Relaxed surfaces of BeTaReW (F-43m)

Miller indices refer to the conventional cell with roughly a = 6.1 Å. A slab's termination, or an adsorbate's site, needn't be the most stable one. Unless it was free, the lattice is the bulk crystal's, which may come from another functional.

A (311) slab (14 Be, 14 Re, 14 Ta and 14 W atoms), relaxed in r2SCAN with the first 22 atoms held:
56
Lattice="7.5353 0 0 2.5118 8.3306 0 0 0 27.8854" pbc="T T F"
Be 0 0 11.624
Be 1.256 4.165 11.624
Re 5.024 0.757 12.088
Re 6.279 4.923 12.088
Ta 2.512 1.515 12.551
Ta 3.768 5.68 12.551
W 7.535 2.272 13.015
W 8.791 6.437 13.015
Be 5.024 3.029 13.479
Be 6.279 7.195 13.479
Re 2.512 3.787 13.943
Re 3.768 7.952 13.943
Ta 6.279 0.379 14.406
Ta 7.535 4.544 14.406
W 3.768 1.136 14.87
W 5.024 5.301 14.87
Be 1.256 1.893 15.334
Be 2.512 6.059 15.334
Re 6.279 2.651 15.798
Re 7.535 6.816 15.798
Ta 3.768 3.408 16.262
Ta 5.024 7.573 16.262
W 4.11 5.545 8.181
Be 7.236 2.311 8.279
Be 8.671 6.435 8.262
Re 4.917 3.122 8.621
Ta 2.053 3.713 8.593
Re 6.173 7.098 8.646
Ta 3.515 8.237 8.606
W 7.1 4.637 9.047
W 6.038 0.421 9.17
Be 3.681 1.163 9.839
Re 2.631 6.077 10.131
Re 1.18 1.909 10.201
Be 5.104 5.294 10.219
Ta 6.231 2.643 10.768
W 3.603 3.483 10.79
Ta 7.574 6.802 10.761
W 4.936 7.612 10.863
Be 5.049 0.861 16.99
Be 6.228 4.858 17.082
W 9.674 7.829 17.12
W 8.815 5.012 17.204
Re 2.769 1.423 17.727
Ta 7.834 2.249 17.786
Re 3.924 5.632 17.792
W 6.884 7.081 18.465
W 5.233 2.952 18.616
Be 4.125 7.904 18.897
Be 2.692 3.621 18.952
Re 6.371 0.566 19.309
Re 7.668 4.319 19.326
Ta 1.905 6.318 19.476
Ta 5.303 5.332 19.849
Ta 3.728 1.048 19.961
W 1.041 1.849 20.119

A (311) slab (7 Be, 7 Re, 7 Ta and 7 W atoms), relaxed in r2SCAN with the first 10 atoms held:
28
Lattice="4.3505 0 0 -2.1753 7.2145 0 0 0 27.4217" pbc="T T F"
Be 0 0 11.624
Re 2.175 4.591 12.088
Ta 2.175 1.968 12.551
W 0 6.559 13.015
Be 0 3.935 13.479
Re 0 1.312 13.943
Ta 2.175 5.903 14.406
W 2.175 3.279 14.87
Be 2.175 0.656 15.334
Re 0 5.247 15.798
W 2.175 2.405 8.129
Be 0 6.295 8.213
Ta 0 0.802 8.483
Re 0 3.796 8.604
W 2.175 5.429 9.034
Re 2.175 0.73 10.084
Be 2.175 3.328 10.226
Ta 0 5.255 10.748
W 0 2.439 10.772
Ta 0 2.592 16.238
Be 2.175 4.431 16.911
W 2.175 6.989 16.933
Re 2.175 2.052 17.688
W 0 4.039 18.576
Ta 0 6.975 18.644
Be 0 1.498 18.81
Re 2.175 5.546 18.967
Ta 2.175 3.02 19.922

A (111) slab (8 Be, 8 Re, 8 Ta and 8 W atoms), relaxed in r2SCAN with the first 14 atoms held:
32
Lattice="4.3505 0 0 0 7.5353 0 0 0 29.1087" pbc="T T F"
Ta 2.175 1.256 11.89
Ta 0 5.024 11.89
Re 0 0 12.778
Re 2.175 3.768 12.778
Be 0 2.512 13.666
Be 2.175 6.279 13.666
W 2.175 1.256 14.554
W 0 5.024 14.554
Ta 0 0 15.442
Ta 2.175 3.768 15.442
Re 0 2.512 16.33
Re 2.175 6.279 16.33
Be 2.175 1.256 17.218
Be 0 5.024 17.218
Ta 2.175 5.797 7.968
Ta 0 2.703 8.22
W 0 7.462 8.288
Re 2.175 1.084 9.194
Re 0 5.044 9.277
Be 2.175 3.663 10.071
Be 0 0 10.545
W 2.175 6.319 10.487
W 0 2.487 10.737
W 0 0.545 18.171
W 2.175 3.565 18.229
Ta 2.175 6.383 18.833
Ta 0 2.883 19.731
Re 2.175 1.336 19.892
Re 0 5.567 20.205
Be 2.175 4.262 20.594
Be 0 0.38 20.689
W 2.175 6.717 21.32

A (110) slab (7 Be, 7 Re, 7 Ta and 7 W atoms), relaxed in r2SCAN with the first 12 atoms held:
28
Lattice="4.3505 0 0 0 6.1525 0 0 0 27.9515" pbc="T T F"
Be 0 0 11.801
Re 2.175 1.538 11.801
Ta 0 3.076 11.801
W 2.175 4.614 11.801
Ta 2.175 0 13.976
W 0 1.538 13.976
Be 2.175 3.076 13.976
Re 0 4.614 13.976
Be 0 0 16.151
Re 2.175 1.538 16.151
Ta 0 3.076 16.151
W 2.175 4.614 16.151
Ta 0 3.11 6.816
Re 2.175 1.716 7.577
Be 0 5.966 7.619
W 2.175 4.229 7.876
W 0 1.932 9.111
Re 0 4.516 9.581
Ta 2.175 0.081 9.66
Be 2.175 2.965 9.929
Be 2.175 2.965 18.023
Ta 2.175 0.081 18.291
Re 0 4.516 18.371
W 0 1.932 18.841
W 2.175 4.229 20.075
Be 0 5.966 20.332
Re 2.175 1.716 20.374
Ta 0 3.11 21.135

A (210) slab (16 Be, 16 Re, 16 Ta and 16 W atoms), relaxed in r2SCAN with the first 20 atoms held:
64
Lattice="6.1525 0 0 0 13.7575 0 0 0 25.906" pbc="T T F"
Be 0 1.376 11.577
Ta 3.076 1.376 11.577
Ta 0 8.255 11.577
Be 3.076 8.255 11.577
Re 1.538 6.191 12.265
W 4.614 6.191 12.265
W 1.538 13.07 12.265
Re 4.614 13.07 12.265
Ta 0 4.127 12.953
Be 3.076 4.127 12.953
Be 0 11.006 12.953
Ta 3.076 11.006 12.953
Re 1.538 2.064 13.641
W 4.614 2.064 13.641
W 1.538 8.942 13.641
Re 4.614 8.942 13.641
Ta 0 0 14.329
Be 3.076 0 14.329
Be 0 6.879 14.329
Ta 3.076 6.879 14.329
Ta 3.081 13.595 7.639
Be 0.089 13.33 7.91
Ta 3.107 9.076 8.402
Re 4.58 11.554 8.362
Ta 0.032 2.487 8.484
Re 1.383 4.781 8.454
W 5.132 5.033 8.484
W 1.684 11.38 8.494
Be 6.144 9.479 8.884
Be 3.153 2.626 8.97
W 1.227 7.255 9.317
Re 1.555 0.612 9.488
W 4.645 0.647 9.454
Re 4.792 7.423 9.497
Ta 3.125 5.471 10.251
Ta 6.133 12.304 10.32
Be 3.101 12.555 10.312
W 4.225 10.226 10.46
Be 0.052 5.487 10.582
W 1.431 3.396 10.671
Re 4.751 3.415 10.735
Re 1.663 10.282 10.776
Re 4.74 4.851 15.13
Re 1.675 11.718 15.171
W 4.507 11.738 15.235
Be 3.128 9.647 15.324
W 1.149 4.907 15.446
Be 0.025 2.579 15.594
Ta 3.057 2.829 15.586
Ta 0.049 9.662 15.655
Re 4.631 0.764 16.418
Re 1.715 7.71 16.409
W 1.569 0.729 16.452
W 4.303 7.878 16.589
Be 0.076 12.507 16.936
Be 3.068 5.654 17.022
W 4.76 3.753 17.412
W 2.056 10.1 17.422
Ta 3.109 12.647 17.422
Re 1.504 3.579 17.544
Ta 0.031 6.057 17.504
Re 4.46 10.352 17.452
Be 3.165 1.803 17.996
Ta 0.004 1.538 18.267

A (211) slab (9 Be, 9 Re, 9 Ta and 9 W atoms), relaxed in r2SCAN with the first 12 atoms held:
36
Lattice="4.3505 0 0 0 10.6565 0 0 0 24.9471" pbc="T T F"
Re 0 0.888 11.218
Be 0 3.552 11.218
W 0 6.216 11.218
Ta 0 8.88 11.218
Be 2.175 0 12.474
W 2.175 2.664 12.474
Ta 2.175 5.328 12.474
Re 2.175 7.992 12.474
Ta 0 1.776 13.729
Re 0 4.44 13.729
Be 0 7.104 13.729
W 0 9.768 13.729
Ta 2.175 8.35 7.513
Re 2.175 0.407 7.571
Be 2.175 3.06 7.629
W 2.175 5.793 7.837
Be 0 9.633 8.268
W 0 1.402 8.447
Ta 0 4.146 8.565
Re 0 7.228 8.756
W 2.175 9.884 9.676
Ta 2.175 2.03 9.999
Re 2.175 4.734 9.991
Be 2.175 7.258 10.118
Be 2.175 3.322 14.761
Ta 2.175 8.595 14.997
Re 2.175 0.825 15.058
W 2.175 5.807 15.078
W 0 4.318 16.202
Re 0 9.997 16.438
Ta 0 7.355 16.53
Be 0 1.757 16.564
Ta 2.175 3.143 17.246
W 2.175 0.367 17.415
Re 2.175 6.048 17.406
Be 2.175 8.544 17.538
